Relaxed point defects in ZnAl2GeN4 (I-42m)

Each is one defect in a periodic cell, named by the atoms that it adds and removes. Nearby atoms may have rearranged, and its site needn't be the most stable one. Unless it was free, the lattice is the bulk crystal's, which may come from another functional.

Ti in place of one Al atom (Al19Ge10N40TiZn10, charge -1, atomic moments summing to 1.6 μB), relaxed in HSE06:
80
Lattice="-4.4616 0 8.7248 -8.9233 4.4616 0 -6.6925 -6.6925 -4.3624" pbc="T T T"
N -7.993 -5.621 -3.308
N -9.971 -3.419 -3.225
Al -11.127 -4.475 -2.18
Ti -6.666 -4.463 -2.169
Al -13.345 -2.264 -2.176
Al -8.96 -2.207 -2.172
Al -11.176 0.013 -2.187
N -5.656 -1.18 -1.152
N -10.103 -5.665 -1.134
N -12.154 -3.303 -1.136
N -10.147 -1.155 -1.138
N -12.204 1.2 -1.148
N -7.739 1.182 -1.149
N -7.862 -3.155 -1.046
N -14.447 -1.322 -1.045
Zn -13.369 -4.456 0.015
Zn -8.927 -4.456 0.013
Ge -15.589 -2.271 0.015
Ge -11.15 -2.229 0.013
Ge -6.717 -2.203 0.007
Zn -13.379 -0.007 0.002
Zn -8.929 0 0.006
Zn -4.463 -0.01 -0.003
Ge -11.159 2.232 -0.003
Ge -6.691 2.221 -0.003
N -5.655 -3.271 1.126
N -16.65 -1.209 1.136
N -3.3 -1.218 1.144
N -10.112 1.198 1.146
N -5.637 1.191 1.146
N -7.725 3.266 1.138
N -14.569 -3.313 1.183
N -10.114 -3.264 1.171
N -12.188 -1.193 1.168
N -7.729 -1.141 1.177
Al -15.604 -0.008 2.149
Al -11.146 -4.458 2.198
Al -17.842 -2.233 2.178
Al -13.381 -2.247 2.189
Al -8.91 -2.216 2.181
Al -4.482 -2.241 2.174
Al -11.152 0.008 2.181
Al -6.683 0.023 2.196
Al -2.251 -0.032 2.173
Al -8.918 2.239 2.18
N -9.95 -5.504 3.215
N -16.811 -3.429 3.213
N -12.346 -3.432 3.23
N -7.839 -3.417 3.17
N -14.428 -1.049 3.205
N -9.958 -1.019 3.207
N -5.499 -1.036 3.221
N -12.355 1.042 3.213
N -7.871 1.066 3.227
N -9.968 3.407 3.22
Ge -8.888 -4.439 4.334
Zn -11.146 -2.227 4.35
Zn -6.697 -2.227 4.349
Ge -13.41 -4.491 4.352
Zn -15.616 -2.238 4.351
Ge -13.395 -0.004 4.353
Ge -8.917 0.011 4.358
Ge -4.456 -0.002 4.371
Zn -11.161 2.226 4.354
N -9.84 -3.301 5.395
N -16.797 -1.048 5.495
N -12.357 -1.044 5.498
N -7.851 -1.011 5.495
N -14.435 1.042 5.497
N -9.984 1.036 5.497
N -5.487 1.044 5.518
N -12.34 3.41 5.511
Al -8.906 -2.197 6.528
Al -11.166 -0.01 6.535
Al -6.683 0.01 6.546
Al -13.39 2.222 6.538
Al -8.941 2.209 6.543
N -5.651 -1.202 7.567
N -7.767 1.172 7.556
Zn -4.462 0 8.718

As in place of one Ge atom (Al20AsGe9N40Zn10, charge -1), loosely relaxed in r2SCAN:
80
Lattice="-4.4616 0 8.7248 -8.9233 4.4616 0 -6.6925 -6.6925 -4.3624" pbc="T T T"
N -7.886 -5.509 -3.234
N -9.967 -3.422 -3.221
Al -11.132 -4.483 -2.179
Al -6.693 -4.499 -2.151
Al -13.322 -2.251 -2.224
Al -8.918 -2.245 -2.182
Al -11.159 -0.002 -2.196
N -12.177 -3.3 -1.159
N -14.386 -1.153 -1.225
N -10.113 -1.196 -1.167
N -12.195 1.199 -1.167
N -7.739 1.173 -1.153
N -10.102 -5.655 -1.13
N -7.737 -3.275 -1.133
N -5.642 -1.183 -1.141
As -15.859 -1.99 -0.208
Zn -13.451 -4.395 -0.02
Ge -11.156 -2.234 -0.007
Ge -6.688 -2.237 0.006
Zn -13.365 0.016 -0.005
Zn -8.921 -0.027 -0.03
Zn -4.442 0.012 -0.026
Ge -11.154 2.237 -0.012
Ge -6.68 2.202 0
Zn -8.938 4.449 0.023
Zn -8.886 -4.498 0.05
N -14.704 -3.142 1.014
N -12.201 -1.178 1.134
N -7.736 -1.184 1.146
N -3.274 -1.171 1.135
N -10.105 1.145 1.091
N -5.628 1.163 1.147
N -7.726 3.252 1.139
N -10.11 -3.267 1.151
N -5.642 -3.277 1.162
N -16.734 -1.109 1.415
Al -13.452 -2.195 2.111
Al -8.906 2.161 2.144
Al -11.18 -4.441 2.174
Al -8.93 -2.218 2.185
Al -4.449 -2.224 2.179
Al -11.158 0.003 2.167
Al -6.673 -0.018 2.185
Al -2.193 -0.009 2.215
Al -17.89 -2.214 2.266
Al -15.625 0.046 2.264
N -10.001 3.226 3.144
N -16.814 -3.431 3.229
N -12.39 -3.383 3.168
N -5.496 -1.054 3.228
N -14.417 -1.03 3.229
N -9.982 -1.035 3.212
N -12.343 1.041 3.21
N -7.857 1.017 3.209
N -10.042 -5.485 3.258
N -7.89 -3.346 3.267
Ge -13.39 -4.454 4.34
Zn -15.602 -2.237 4.329
Zn -11.174 -2.239 4.338
Ge -8.941 -4.446 4.363
Zn -6.687 -2.205 4.392
Ge -13.372 -0.002 4.369
Ge -8.929 0.003 4.358
Ge -4.465 0.014 4.374
Zn -11.17 2.214 4.372
N -9.999 -3.404 5.509
N -12.33 -1.055 5.514
N -16.768 -1.046 5.454
N -7.886 -1.033 5.519
N -14.421 1.05 5.514
N -9.978 1.041 5.508
N -5.537 1.079 5.49
N -12.341 3.427 5.528
Al -8.935 -2.231 6.535
Al -11.148 -0.007 6.544
Al -6.703 0.025 6.534
Al -13.386 2.235 6.548
Al -8.952 2.297 6.475
N -7.761 1.23 7.53
N -5.652 -1.169 7.568

As in place of one Ge atom (Al20AsGe9N40Zn10, atomic moments summing to 0.7 μB), loosely relaxed in r2SCAN:
80
Lattice="-4.4616 0 8.7248 -8.9233 4.4616 0 -6.6925 -6.6925 -4.3624" pbc="T T T"
N -7.883 -5.506 -3.221
N -9.97 -3.416 -3.221
Al -11.144 -4.47 -2.184
Al -6.695 -4.463 -2.185
Al -13.347 -2.245 -2.218
Al -8.922 -2.236 -2.184
Al -11.157 0.003 -2.19
N -12.191 -3.285 -1.156
N -14.489 -1.173 -1.187
N -10.111 -1.188 -1.16
N -12.202 1.193 -1.159
N -7.742 1.183 -1.154
N -10.099 -5.648 -1.141
N -7.739 -3.283 -1.143
N -5.648 -1.182 -1.147
As -15.72 -2.127 -0.073
Zn -8.92 -4.462 0.016
Zn -13.405 -4.442 -0.026
Ge -11.156 -2.227 -0.007
Ge -6.692 -2.233 0
Zn -13.372 0.02 0
Zn -8.922 -0.012 -0.021
Zn -4.461 0.009 -0.016
Ge -11.157 2.236 -0.011
Ge -6.688 2.216 -0.004
Zn -8.935 4.455 0.009
N -10.112 -3.27 1.146
N -14.644 -3.204 1.06
N -12.206 -1.179 1.136
N -7.74 -1.183 1.142
N -3.28 -1.176 1.137
N -10.11 1.167 1.116
N -5.639 1.178 1.146
N -7.734 3.267 1.139
N -5.646 -3.277 1.153
N -16.714 -1.135 1.283
Al -8.912 2.19 2.147
Al -11.171 -4.448 2.176
Al -17.886 -2.224 2.236
Al -13.411 -2.206 2.151
Al -8.93 -2.22 2.18
Al -4.46 -2.223 2.178
Al -15.62 0.039 2.233
Al -11.159 0.004 2.172
Al -6.686 -0.008 2.177
Al -2.23 -0.001 2.178
N -10.013 -5.491 3.239
N -16.807 -3.418 3.218
N -12.37 -3.396 3.188
N -7.887 -3.375 3.242
N -14.429 -1.037 3.217
N -9.98 -1.039 3.21
N -5.503 -1.043 3.219
N -12.344 1.047 3.21
N -7.872 1.036 3.208
N -9.981 3.334 3.18
Ge -13.391 -4.455 4.349
Zn -15.61 -2.232 4.347
Zn -11.165 -2.23 4.347
Ge -8.932 -4.451 4.361
Zn -6.692 -2.209 4.375
Ge -13.383 0.003 4.365
Ge -8.93 0.003 4.356
Ge -4.463 0.01 4.367
Zn -11.175 2.22 4.369
N -9.984 -3.407 5.506
N -16.785 -1.043 5.482
N -12.337 -1.05 5.507
N -7.884 -1.034 5.511
N -9.979 1.048 5.503
N -14.431 1.052 5.508
N -5.526 1.068 5.496
N -12.341 3.423 5.517
Al -8.93 -2.226 6.536
Al -11.156 -0.003 6.541
Al -6.7 0.016 6.536
Al -13.391 2.235 6.544
Al -8.946 2.255 6.513
N -7.754 1.213 7.55
N -5.653 -1.172 7.57

As in place of one Ge atom (Al40AsGe19N80Zn20, charge +1), relaxed in r2SCAN:
160
Lattice="8.9233 4.4616 -8.7248 4.4616 -8.9233 -8.7248 -4.4616 8.9233 -8.7248" pbc="T T T"
N 7.906 3.443 -22.914
Zn 6.669 2.211 -21.792
Zn 6.672 6.717 -21.831
N 7.874 1.046 -20.67
N 5.505 3.413 -20.669
N 7.904 5.48 -20.709
N 5.511 7.874 -20.666
Al 6.688 -0.005 -19.626
Al 4.453 2.228 -19.626
Al 8.905 2.219 -19.627
Al 6.679 4.443 -19.627
Al 4.459 6.693 -19.632
N 7.741 -1.183 -18.596
N 5.643 1.186 -18.594
N 10.109 1.198 -18.612
N 3.273 3.277 -18.59
N 7.742 3.28 -18.603
N 5.655 5.642 -18.611
N 5.647 10.107 -18.595
Ge 11.153 -2.229 -17.451
Zn 8.927 0.003 -17.456
Ge 6.694 6.687 -17.452
Zn 4.464 8.924 -17.45
Zn 4.459 0.004 -17.443
Ge 2.225 2.23 -17.446
Ge 6.691 2.23 -17.447
Zn 4.462 4.46 -17.448
N 7.74 -3.279 -16.302
N 12.204 -3.28 -16.295
N 1.181 -1.181 -16.296
N 5.645 -1.182 -16.303
N 10.109 -1.181 -16.304
N 3.264 1.186 -16.286
N 7.744 1.186 -16.307
N 1.18 3.269 -16.288
N 5.645 3.277 -16.303
N 3.278 5.643 -16.305
N 7.739 5.644 -16.305
N 5.647 7.735 -16.308
N 3.282 10.117 -16.288
Al 11.142 -4.443 -15.27
Al 4.467 -2.235 -15.272
Al 8.918 -2.225 -15.272
Al 2.243 -0.018 -15.271
Al 6.696 0.001 -15.271
Al -0.019 2.246 -15.271
Al 4.463 2.232 -15.265
Al 8.924 2.234 -15.268
Al 2.231 4.465 -15.266
Al 6.693 4.461 -15.267
Al 4.463 6.688 -15.271
Al 2.231 8.921 -15.266
Al 4.481 11.141 -15.271
N 5.509 -3.414 -14.233
N 9.969 -3.411 -14.229
N 3.416 -1.049 -14.229
N 7.877 -1.046 -14.233
N 1.018 1.02 -14.19
N 5.511 1.047 -14.235
N 9.972 1.051 -14.232
N -1.049 3.42 -14.229
N 3.412 3.413 -14.232
N 7.877 3.415 -14.234
N 1.046 5.513 -14.236
N 5.509 5.507 -14.233
N 3.416 7.874 -14.236
N 1.051 9.974 -14.231
N 5.512 9.966 -14.229
Ge 4.463 -4.464 -13.089
Ge 8.912 -4.46 -13.087
Zn 2.252 -2.253 -13.107
Zn 6.693 -2.23 -13.088
As 0.001 0.001 -13.087
Ge 4.473 0 -13.087
Ge 8.923 0.004 -13.089
Zn 6.696 2.232 -13.09
Zn 2.255 2.253 -13.067
Ge 0.001 4.474 -13.086
Ge 4.465 4.463 -13.084
Zn 2.231 6.693 -13.085
Zn 6.693 6.69 -13.084
Ge -0.003 8.923 -13.084
Ge 4.461 8.912 -13.086
N 1.019 -1.017 -11.984
N 5.506 -5.507 -11.94
N 3.412 -3.411 -11.942
N 7.873 -3.415 -11.938
N 5.512 -1.045 -11.938
N 7.879 1.047 -11.94
N 3.419 1.05 -11.945
N 1.05 3.417 -11.945
N 5.512 3.414 -11.941
N -1.046 5.512 -11.938
N 3.415 5.509 -11.94
N 7.877 5.508 -11.94
N 1.047 7.877 -11.94
N 5.508 7.874 -11.938
N -1.05 9.973 -11.941
Al 4.46 -6.693 -10.907
Al 2.232 -4.463 -10.909
Al 6.688 -4.462 -10.903
Al 4.464 -2.23 -10.907
Al 2.244 0.02 -10.903
Al 6.697 0.002 -10.903
Al 0.019 2.243 -10.903
Al 4.471 2.235 -10.902
Al 8.925 2.232 -10.907
Al -2.231 4.464 -10.909
Al 2.236 4.467 -10.901
Al 6.695 4.461 -10.906
Al 0 6.697 -10.903
Al 4.462 6.689 -10.902
Al -2.233 8.925 -10.906
N 5.643 -7.738 -9.868
N 3.277 -5.645 -9.87
N 5.642 -3.277 -9.868
N 3.268 -1.179 -9.886
N 7.743 -1.183 -9.868
N 1.181 1.182 -9.878
N 5.651 1.186 -9.865
N -1.185 3.264 -9.888
N 3.28 3.276 -9.87
N 7.742 3.278 -9.869
N 1.182 5.646 -9.871
N 5.648 5.641 -9.866
N -1.185 7.744 -9.867
Zn 4.459 -4.461 -8.725
Ge 2.229 -2.224 -8.728
Ge 6.693 -2.23 -8.724
Zn 0 0 -8.718
Zn 4.462 0.003 -8.724
Ge 2.232 2.233 -8.722
Ge 6.699 2.233 -8.721
Zn -0.004 4.459 -8.731
Zn 4.464 4.459 -8.718
Ge -2.23 6.692 -8.727
Ge 2.231 6.693 -8.724
N 3.276 -3.272 -7.583
N 1.184 -1.181 -7.58
N 5.645 -1.18 -7.581
N 3.278 1.185 -7.578
N 1.18 3.277 -7.582
N 5.66 3.277 -7.561
N -1.186 5.644 -7.58
Al 2.228 -4.452 -6.547
Al 4.46 -2.225 -6.546
Al 2.23 0.002 -6.542
Al -0.001 2.229 -6.543
Al 4.46 2.23 -6.54
Al -2.227 4.453 -6.547
Al 2.227 4.462 -6.546
N 3.415 -1.044 -5.509
N 1.047 1.048 -5.509
N -1.048 3.412 -5.508
N 3.413 3.416 -5.51
Zn 2.23 -2.227 -4.359
Ge 0 0 -4.362
Zn 2.228 2.231 -4.365
N 1.047 -1.046 -3.215
Zn 0 0.001 -0.006

As in place of one Ge atom (Al20AsGe9N40Zn10, charge +1), loosely relaxed in HSE06:
80
Lattice="-4.4616 0 8.7248 -8.9233 4.4616 0 -6.6925 -6.6925 -4.3624" pbc="T T T"
N -7.877 -5.506 -3.224
N -9.964 -3.42 -3.22
Al -11.154 -4.46 -2.187
Al -6.71 -4.452 -2.191
Al -13.376 -2.248 -2.188
Al -8.923 -2.228 -2.184
Al -11.154 0 -2.18
N -10.113 -5.65 -1.144
N -12.196 -3.272 -1.142
N -7.734 -3.275 -1.144
N -14.606 -1.22 -1.102
N -10.111 -1.187 -1.145
N -5.647 -1.189 -1.147
N -12.199 1.185 -1.141
N -7.736 1.191 -1.149
Zn -8.94 -4.445 -0.024
As -15.619 -2.235 -0.004
Ge -11.146 -2.23 -0.002
Ge -6.692 -2.224 -0.002
Zn -13.366 0.016 0.017
Zn -8.922 0.002 -0.002
Zn -4.46 0.001 -0.005
Ge -11.151 2.233 -0.002
Ge -6.693 2.229 -0.004
N -10.106 -3.279 1.141
N -5.646 -3.274 1.138
N -14.6 -3.242 1.098
N -16.626 -1.218 1.097
N -12.194 -1.189 1.141
N -7.736 -1.189 1.143
N -5.649 1.191 1.141
N -7.738 3.278 1.143
N -3.263 -1.185 1.151
N -10.109 1.199 1.154
Al -11.153 -4.464 2.173
Al -17.857 -2.249 2.179
Al -13.371 -2.215 2.185
Al -8.921 -2.234 2.178
Al -4.461 -2.227 2.181
Al -15.597 0.011 2.184
Al -11.147 -0.001 2.183
Al -6.692 -0.003 2.174
Al -2.242 0.019 2.17
Al -8.905 2.22 2.173
N -9.955 -5.508 3.201
N -16.802 -3.416 3.212
N -12.35 -3.422 3.203
N -7.881 -3.435 3.206
N -14.429 -1.046 3.212
N -9.965 -1.05 3.216
N -5.506 -1.043 3.213
N -12.342 1.041 3.214
N -7.88 1.041 3.218
N -9.938 3.45 3.254
Zn -6.675 2.212 4.339
Ge -13.388 -4.459 4.355
Ge -8.923 -4.467 4.358
Zn -15.616 -2.231 4.368
Zn -11.153 -2.237 4.359
Zn -6.694 -2.235 4.355
Ge -13.384 -0.001 4.364
Ge -8.923 -0.008 4.359
Ge -4.467 -0.003 4.358
Zn -11.173 2.21 4.376
N -9.967 -3.436 5.512
N -16.814 -1.046 5.516
N -12.34 -1.048 5.502
N -7.882 -1.05 5.502
N -14.431 1.038 5.502
N -9.967 1.041 5.5
N -5.508 1.043 5.502
N -12.343 3.416 5.499
Al -8.923 -2.234 6.541
Al -11.156 -0.004 6.543
Al -6.697 -0.002 6.536
Al -13.392 2.227 6.54
Al -8.941 2.22 6.543
N -5.654 -1.188 7.574
N -7.737 1.199 7.564
Zn -4.462 -0.002 8.708

As in place of one Ge atom (Al20AsGe9N40Zn10, atomic moments summing to 0.6 μB), relaxed in HSE06:
80
Lattice="-4.4616 0 8.7248 -8.9233 4.4616 0 -6.6925 -6.6925 -4.3624" pbc="T T T"
N -7.891 -5.497 -3.229
N -9.976 -3.424 -3.225
Al -11.159 -4.469 -2.189
Al -6.694 -4.434 -2.238
Al -13.357 -2.237 -2.241
Al -8.934 -2.234 -2.189
Al -11.153 0.002 -2.188
N -14.535 -1.157 -1.297
N -12.201 -3.274 -1.156
N -7.738 -3.279 -1.156
N -7.745 1.172 -1.152
N -10.121 -5.653 -1.146
N -10.114 -1.185 -1.146
N -5.648 -1.192 -1.145
N -12.19 1.193 -1.143
Zn -8.95 -4.452 -0.014
Ge -11.159 -2.229 -0.008
Ge -6.696 -2.235 -0.009
Zn -13.399 -0.012 -0.026
Zn -8.933 0.004 0.011
Zn -4.455 -0.019 0.019
Zn -0.008 -0.003 0.01
Ge -11.149 2.235 0.008
Ge -6.701 2.207 -0.006
As -15.501 -2.111 0.09
N -10.122 -3.272 1.139
N -5.65 -3.274 1.133
N -12.199 -1.186 1.134
N -7.74 -1.193 1.136
N -5.653 1.176 1.142
N -7.731 3.26 1.131
N -14.576 -3.361 1.157
N -16.753 -1.191 1.17
N -3.244 -1.185 1.177
N -10.102 1.214 1.172
Al -11.159 -4.464 2.18
Al -17.893 -2.254 2.203
Al -13.396 -2.229 2.161
Al -8.927 -2.234 2.171
Al -4.459 -2.234 2.18
Al -15.617 -0.009 2.163
Al -11.155 0.005 2.177
Al -6.698 -0.011 2.176
Al -2.203 0.023 2.211
Al -8.901 2.257 2.211
N -9.984 -5.505 3.234
N -16.816 -3.438 3.212
N -12.357 -3.421 3.205
N -7.88 -3.421 3.201
N -14.429 -1.045 3.204
N -9.967 -1.043 3.204
N -5.507 -1.048 3.212
N -12.334 1.049 3.221
N -7.881 1.033 3.215
N -9.874 3.51 3.312
Zn -15.612 -2.24 4.338
Zn -11.163 -2.225 4.337
Zn -6.679 2.205 4.345
Ge -13.399 -4.465 4.351
Ge -8.92 -4.457 4.352
Zn -6.696 -2.237 4.351
Ge -13.387 -0.002 4.355
Ge -8.926 -0.01 4.356
Ge -4.465 -0.009 4.36
Zn -11.133 2.249 4.371
N -9.958 -3.389 5.477
N -12.351 -1.054 5.497
N -16.775 -1.038 5.475
N -7.876 -1.044 5.5
N -14.431 1.039 5.498
N -9.981 1.02 5.499
N -5.501 1.035 5.507
N -12.356 3.401 5.504
Al -8.918 -2.228 6.539
Al -11.165 -0.018 6.537
Al -6.693 -0.006 6.541
Al -13.395 2.218 6.541
Al -8.948 2.182 6.554
N -5.65 -1.192 7.58
N -7.744 1.164 7.588

As in place of one Ge atom (Al20AsGe9N40Zn10, charge -1), loosely relaxed in HSE06:
80
Lattice="-4.4616 0 8.7248 -8.9233 4.4616 0 -6.6925 -6.6925 -4.3624" pbc="T T T"
N -7.891 -5.502 -3.239
N -9.965 -3.426 -3.224
Al -11.132 -4.484 -2.178
Al -6.694 -4.497 -2.156
Al -13.324 -2.252 -2.221
Al -8.918 -2.246 -2.182
Al -11.159 -0.003 -2.196
N -12.172 -3.298 -1.157
N -14.404 -1.167 -1.222
N -10.117 -1.2 -1.165
N -12.192 1.201 -1.165
N -7.734 1.178 -1.151
N -10.108 -5.662 -1.13
N -7.731 -3.27 -1.133
N -5.648 -1.188 -1.139
As -15.845 -2 -0.206
Zn -8.886 -4.498 0.047
Zn -13.449 -4.397 -0.018
Ge -11.157 -2.234 -0.01
Ge -6.69 -2.236 0.005
Zn -13.365 0.009 -0.008
Zn -8.922 -0.025 -0.028
Zn -4.444 0.012 -0.024
Ge -11.154 2.236 -0.011
Ge -6.681 2.203 0
Zn -8.938 4.451 0.022
N -14.705 -3.142 1.014
N -10.118 -3.26 1.149
N -12.194 -1.183 1.133
N -7.731 -1.187 1.145
N -3.271 -1.178 1.133
N -10.11 1.151 1.093
N -5.636 1.168 1.148
N -7.722 3.248 1.138
N -5.648 -3.276 1.156
N -16.723 -1.118 1.404
Al -13.452 -2.195 2.111
Al -8.907 2.165 2.147
Al -11.18 -4.439 2.176
Al -8.93 -2.219 2.183
Al -4.45 -2.227 2.177
Al -11.16 0.004 2.169
Al -6.674 -0.019 2.188
Al -2.193 -0.006 2.211
Al -17.883 -2.21 2.262
Al -15.627 0.041 2.262
N -9.987 3.246 3.15
N -16.82 -3.435 3.231
N -12.393 -3.385 3.172
N -5.49 -1.052 3.229
N -14.411 -1.025 3.231
N -9.977 -1.03 3.213
N -12.346 1.04 3.215
N -7.863 1.013 3.211
N -10.036 -5.481 3.257
N -7.894 -3.351 3.266
Ge -13.391 -4.452 4.338
Zn -15.605 -2.234 4.327
Zn -11.173 -2.237 4.339
Ge -8.94 -4.447 4.36
Zn -6.687 -2.208 4.393
Ge -13.372 -0.002 4.369
Ge -8.929 0.003 4.359
Ge -4.468 0.015 4.373
Zn -11.165 2.221 4.37
N -9.99 -3.408 5.505
N -16.777 -1.041 5.454
N -12.336 -1.049 5.513
N -7.89 -1.029 5.518
N -14.415 1.046 5.514
N -9.973 1.039 5.506
N -5.531 1.07 5.493
N -12.345 3.436 5.527
Al -8.936 -2.231 6.537
Al -11.147 -0.007 6.544
Al -6.705 0.025 6.537
Al -13.384 2.237 6.549
Al -8.952 2.298 6.477
N -7.758 1.234 7.535
N -5.657 -1.174 7.57

Fe in place of one Zn atom (Al20FeGe10N40Zn9, atomic moments summing to 3.7 μB), relaxed in r2SCAN:
80
Lattice="-4.4616 0 8.7248 -8.9233 4.4616 0 -6.6925 -6.6925 -4.3624" pbc="T T T"
N -7.882 -5.501 -3.232
N -9.978 -3.409 -3.216
Al -11.153 -4.462 -2.181
Al -6.693 -4.463 -2.185
Al -13.386 -2.235 -2.185
Al -8.924 -2.232 -2.182
Al -11.153 -0.003 -2.179
N -14.572 -1.188 -1.151
N -7.736 1.18 -1.151
N -10.104 -5.646 -1.147
N -12.202 -3.281 -1.146
N -7.74 -3.279 -1.148
N -10.106 -1.186 -1.145
N -5.644 -1.184 -1.147
N -12.208 1.175 -1.147
Zn -8.922 -4.463 -0.002
Ge -15.616 -2.233 -0.001
Ge -11.154 -2.232 0.001
Ge -6.691 -2.232 -0.001
Zn -13.39 -0.006 -0.001
Zn -8.922 -0.001 -0.005
Zn -4.457 -0.006 -0.001
Ge -11.165 2.217 0.006
Ge -6.679 2.218 -0.005
N -14.565 -3.28 1.143
N -10.103 -3.279 1.147
N -5.643 -3.28 1.145
N -16.662 -1.184 1.146
N -12.201 -1.184 1.146
N -7.738 -1.184 1.144
N -10.105 1.177 1.149
N -5.635 1.175 1.147
N -7.731 3.265 1.133
N -3.279 -1.189 1.15
Al -11.152 -4.461 2.183
Al -17.846 -2.23 2.184
Al -13.385 -2.23 2.179
Al -8.921 -2.23 2.18
Al -4.464 -2.232 2.184
Al -15.614 0 2.18
Al -11.153 -0.004 2.184
Al -6.69 -0.002 2.179
Al -2.229 0 2.176
Al -8.922 2.228 2.18
N -9.961 -5.499 3.229
N -16.796 -3.418 3.211
N -12.34 -3.413 3.213
N -7.868 -3.409 3.214
N -9.969 -1.05 3.217
N -14.432 -1.047 3.215
N -5.507 -1.046 3.217
N -12.338 1.045 3.217
N -7.873 1.045 3.216
N -9.97 3.413 3.213
Ge -13.396 -4.452 4.358
Ge -8.911 -4.45 4.368
Zn -15.619 -2.23 4.359
Zn -11.155 -2.233 4.362
Zn -6.688 -2.228 4.361
Ge -13.384 -0.002 4.363
Ge -8.921 -0.002 4.362
Ge -4.458 0 4.363
Zn -11.155 2.23 4.361
Zn -6.688 2.225 4.363
N -9.97 -3.412 5.511
N -12.337 -1.05 5.508
N -16.796 -1.048 5.511
N -7.873 -1.049 5.51
N -14.433 1.045 5.51
N -9.971 1.045 5.506
N -5.505 1.043 5.514
N -12.336 3.414 5.512
Al -8.923 -2.231 6.545
Al -11.153 -0.004 6.54
Al -6.69 -0.003 6.548
Al -13.384 2.229 6.544
Al -8.922 2.229 6.537
N -5.652 -1.197 7.592
N -7.742 1.183 7.574
Fe -13.381 4.456 8.72

Fe in place of one Zn atom (Al20FeGe10N40Zn9, charge +2, atomic moments summing to 3.8 μB), loosely relaxed in r2SCAN:
80
Lattice="-4.4616 0 8.7248 -8.9233 4.4616 0 -6.6925 -6.6925 -4.3624" pbc="T T T"
N -7.847 -5.535 -3.259
N -9.963 -3.427 -3.215
Al -11.154 -4.465 -2.184
Al -6.677 -4.454 -2.172
Al -13.368 -2.223 -2.171
Al -8.92 -2.237 -2.182
Al -11.141 -0.005 -2.173
N -10.1 -5.647 -1.151
N -7.74 -3.289 -1.151
N -12.202 -3.282 -1.148
N -14.564 -1.185 -1.147
N -10.1 -1.191 -1.142
N -5.646 -1.182 -1.143
N -12.192 1.193 -1.148
N -7.74 1.183 -1.145
Zn -8.922 -4.463 -0.002
Ge -15.616 -2.233 0.001
Ge -11.152 -2.237 0.001
Ge -6.692 -2.238 -0.001
Zn -13.383 -0.002 0.004
Zn -8.92 -0.012 -0.002
Zn -4.473 0 -0.003
Ge -11.168 2.22 0.018
Ge -6.679 2.221 -0.017
N -14.566 -3.277 1.142
N -10.103 -3.289 1.149
N -5.645 -3.285 1.144
N -16.673 -1.186 1.148
N -12.201 -1.183 1.14
N -7.742 -1.19 1.144
N -3.29 -1.181 1.144
N -10.104 1.181 1.143
N -5.655 1.192 1.147
N -7.764 3.309 1.107
Al -11.166 -4.452 2.173
Al -17.831 -2.251 2.172
Al -13.384 -2.228 2.177
Al -8.923 -2.236 2.181
Al -4.47 -2.238 2.184
Al -15.614 -0.011 2.181
Al -11.155 -0.007 2.183
Al -6.698 -0.004 2.177
Al -2.246 -0.02 2.189
Al -8.934 2.221 2.187
N -16.788 -3.412 3.217
N -12.335 -3.41 3.218
N -7.878 -3.427 3.215
N -14.429 -1.047 3.219
N -9.968 -1.05 3.216
N -5.512 -1.044 3.216
N -12.335 1.049 3.216
N -7.874 1.055 3.211
N -9.971 3.417 3.214
N -9.993 -5.531 3.262
Ge -13.397 -4.454 4.343
Fe -11.153 -6.687 4.361
Ge -8.904 -4.455 4.387
Zn -15.604 -2.231 4.359
Zn -11.153 -2.225 4.362
Zn -6.692 -2.231 4.36
Ge -13.382 0 4.363
Ge -8.925 0.001 4.358
Ge -4.461 -0.001 4.361
Zn -11.155 2.221 4.361
Zn -6.692 2.229 4.357
N -9.968 -3.41 5.51
N -16.786 -1.05 5.513
N -12.339 -1.049 5.507
N -7.87 -1.046 5.505
N -9.973 1.046 5.505
N -5.509 1.046 5.51
N -14.437 1.054 5.511
N -12.337 3.416 5.511
Al -8.922 -2.223 6.547
Al -11.154 -0.006 6.54
Al -6.705 0.009 6.534
Al -13.376 2.22 6.537
Al -8.922 2.226 6.533
N -5.619 -1.154 7.617
N -7.746 1.181 7.578
